Relaxed structures from a DFT study of NH2 adsorbed on bare InP(110)

They can include metastable forms and reference structures, such as a clean host or a free molecule. Learned potentials proposed many of the starting structures, and made any amorphous part.

A slab (H2In30NP30, net moment 1 μB), relaxed in r2SCAN+rVV10 with the first 24 atoms held:
63
Lattice="12.4857 0 0 0 11.7716 0 0 0 26" pbc="T T F"
P 2.082 1.655 5
P 6.243 1.657 5.001
P 10.404 1.655 5
P 2.081 7.543 5.002
P 6.243 7.545 5.001
P 10.405 7.543 5.002
In 0 0.414 5.651
In 4.163 0.413 5.651
In 8.323 0.413 5.651
In 0 6.3 5.651
In 4.162 6.301 5.651
In 8.323 6.301 5.651
In 2.083 2.927 7.23
In 6.243 2.928 7.231
In 10.403 2.927 7.23
In 2.08 8.813 7.234
In 6.243 8.815 7.232
In 10.406 8.813 7.234
P 0 4.403 7.308
P 4.162 4.407 7.311
P 8.323 4.407 7.311
P 0 10.293 7.313
P 4.161 10.292 7.313
P 8.325 10.292 7.313
P 6.243 1.469 9.349
In 4.14 0.008 9.38
In 12.478 0.005 9.402
P 2.073 1.511 9.397
P 10.404 1.507 9.388
In 4.165 5.905 9.391
In 8.341 5.902 9.391
In 12.482 5.879 9.395
P 2.072 7.386 9.383
P 6.253 7.396 9.395
P 10.418 7.402 9.397
In 8.344 11.763 9.419
In 6.277 2.96 11.405
P 4.157 10.249 11.427
In 2.083 2.942 11.547
P 4.173 4.41 11.479
P 8.352 4.409 11.475
P 12.466 4.385 11.47
In 2.048 8.807 11.53
In 6.296 8.828 11.548
In 10.368 8.835 11.55
P 12.473 10.313 11.501
P 8.325 10.359 11.527
In 10.387 2.857 11.581
In 4.042 0.317 13.109
In 4.161 6.339 13.105
In 8.317 6.297 13.144
In 12.468 6.292 13.112
In 0.002 0.441 13.175
P 6.312 1.419 13.47
In 8.553 11.748 13.712
P 2.097 1.683 13.809
P 10.455 1.702 13.844
P 2.064 7.542 13.765
P 10.399 7.545 13.778
P 6.242 7.556 13.783
N 6.268 2.575 14.756
H 5.377 3.051 14.847
H 6.516 2.175 15.654

A slab (H2In30NP30, net moment 1 μB), relaxed in r2SCAN+rVV10 with the first 24 atoms held:
63
Lattice="12.4857 0 0 0 11.7716 0 0 0 26" pbc="T T F"
P 2.082 1.655 5
P 6.243 1.657 5.001
P 10.404 1.655 5
P 2.081 7.543 5.002
P 6.243 7.545 5.001
P 10.405 7.543 5.002
In 0 0.414 5.651
In 4.163 0.413 5.651
In 8.323 0.413 5.651
In 0 6.3 5.651
In 4.162 6.301 5.651
In 8.323 6.301 5.651
In 2.083 2.927 7.23
In 6.243 2.928 7.231
In 10.403 2.927 7.23
In 2.08 8.813 7.234
In 6.243 8.815 7.232
In 10.406 8.813 7.234
P 0 4.403 7.308
P 4.162 4.407 7.311
P 8.323 4.407 7.311
P 0 10.293 7.313
P 4.161 10.292 7.313
P 8.325 10.292 7.313
P 6.248 1.474 9.35
In 4.146 0.015 9.376
In 12.48 0.009 9.401
P 2.075 1.514 9.398
P 10.405 1.509 9.388
In 4.163 5.9 9.394
In 8.332 5.896 9.396
In 12.481 5.879 9.396
P 2.071 7.388 9.386
P 6.247 7.395 9.395
P 10.413 7.396 9.394
In 8.344 11.766 9.414
In 6.261 2.925 11.441
P 4.163 10.258 11.427
In 2.078 2.948 11.545
P 4.173 4.407 11.482
P 8.333 4.4 11.486
P 12.457 4.384 11.473
In 2.051 8.815 11.531
In 6.299 8.829 11.544
In 10.376 8.842 11.536
P 12.476 10.325 11.504
P 8.328 10.356 11.515
In 10.375 2.855 11.583
In 4.016 0.313 13.112
In 4.161 6.338 13.102
In 8.331 6.324 13.12
In 12.475 6.298 13.107
In 12.472 0.45 13.185
P 6.29 1.368 13.516
In 8.538 11.7 13.73
P 2.087 1.693 13.811
P 10.421 1.691 13.843
P 2.069 7.548 13.764
P 6.245 7.555 13.779
P 10.409 7.56 13.769
N 6.125 2.311 14.946
H 5.27 2.851 15.017
H 6.927 2.895 15.149

A slab (H2In30NP30, net moment 1 μB), relaxed in r2SCAN+rVV10 with the first 24 atoms held:
63
Lattice="12.4857 0 0 0 11.7716 0 0 0 26" pbc="T T F"
P 2.082 1.655 5
P 6.243 1.657 5.001
P 10.404 1.655 5
P 2.081 7.543 5.002
P 6.243 7.545 5.001
P 10.405 7.543 5.002
In 0 0.414 5.651
In 4.163 0.413 5.651
In 8.323 0.413 5.651
In 0 6.3 5.651
In 4.162 6.301 5.651
In 8.323 6.301 5.651
In 2.083 2.927 7.23
In 6.243 2.928 7.231
In 10.403 2.927 7.23
In 2.08 8.813 7.234
In 6.243 8.815 7.232
In 10.406 8.813 7.234
P 0 4.403 7.308
P 4.162 4.407 7.311
P 8.323 4.407 7.311
P 0 10.293 7.313
P 4.161 10.292 7.313
P 8.325 10.292 7.313
In 8.315 -0.001 9.412
P 2.082 1.504 9.402
P 6.239 1.491 9.355
P 10.408 1.472 9.368
In -0.001 5.853 9.431
In 4.119 5.915 9.364
In 8.363 5.927 9.363
P 2.054 7.408 9.399
P 6.239 7.366 9.361
P 10.432 7.423 9.414
In 0.018 11.769 9.396
In 4.153 11.768 9.414
In 6.242 3.006 11.41
P 4.115 4.406 11.402
P 8.364 4.416 11.406
In 10.379 2.871 11.516
P 0.011 4.321 11.524
In 6.218 8.785 11.495
P 0.017 10.265 11.468
P 4.199 10.348 11.513
P 8.281 10.319 11.51
In 2.12 2.826 11.626
In 2.14 8.833 11.559
In 10.381 8.837 11.593
In 4.143 6.249 13.095
In 0.006 6.286 13.112
In 8.34 6.27 13.093
In 0.159 0.314 13.2
In 7.689 0.149 13.413
In 4.414 0.279 13.45
P 10.258 1.169 13.47
P 6.184 2.102 13.715
P 6.238 7.468 13.717
P 2.09 7.52 13.772
P 10.405 7.513 13.791
P 2.188 1.559 13.882
H 6.006 9.835 14.587
N 6.04 10.857 14.568
H 6.078 11.162 15.54
